Relaxed structures: monolayer SnSe on Ta(111)

The learned potential PET-MAD placed the sheet on the contact. DFT then relaxed the sheet and the contact's outer planes.

The sheet on a slab of the contact (Se4Sn4Ta16), relaxed in r2SCAN+rVV10:
24
Lattice="0 4.5003 0 -8.3263 0 0 0 0 25.6454" pbc="T T F"
Ta -5.551 0 7.023
Ta -1.388 2.25 7.023
Ta 0 0 7.732
Ta -4.163 2.25 7.732
Ta -2.775 0 8.521
Ta -6.939 2.25 8.521
Ta -5.551 0 9.626
Ta -1.388 2.25 9.626
Ta 0 0 10.528
Ta -4.163 2.25 10.528
Ta -2.775 0 11.441
Ta -6.939 2.25 11.441
Ta -1.354 2.251 12.357
Ta -5.634 0.003 12.462
Ta -4.014 2.244 13.279
Ta -0.132 4.497 13.403
Sn -6.864 2.269 14.302
Se -4.29 4.494 14.722
Sn -2.055 2.362 15.322
Se -0.634 0.126 15.961
Sn -5.243 4.114 17.567
Se -3.134 2.392 17.85
Se -7.21 2.314 18.45
Sn -0.804 4.08 18.731

The sheet on a slab of the contact (Se4Sn4Ta18), relaxed in r2SCAN+rVV10:
26
Lattice="0 4.5003 0 -8.3263 0 0 0 0 26.6362" pbc="T T F"
Ta -2.775 0 7.059
Ta -6.939 2.25 7.059
Ta -5.551 0 7.801
Ta -1.388 2.25 7.801
Ta 0 0 8.571
Ta -4.163 2.25 8.571
Ta -2.775 0 9.685
Ta -6.939 2.25 9.685
Ta -5.551 0 10.577
Ta -1.388 2.25 10.577
Ta 0 0 11.505
Ta -4.163 2.25 11.505
Ta -2.775 0 12.51
Ta -6.939 2.25 12.51
Ta -5.667 0 13.436
Ta -1.33 2.239 13.421
Ta -4.048 2.258 14.218
Ta -0.044 4.478 14.435
Se -3.781 0.009 15.245
Sn -6.725 2.226 15.339
Sn -1.882 2.281 16.305
Se -0.448 0.057 17.03
Sn -5.704 3.431 17.985
Se -3.155 2.205 18.626
Se -7.335 2.107 19.645
Sn -1.002 3.894 19.709
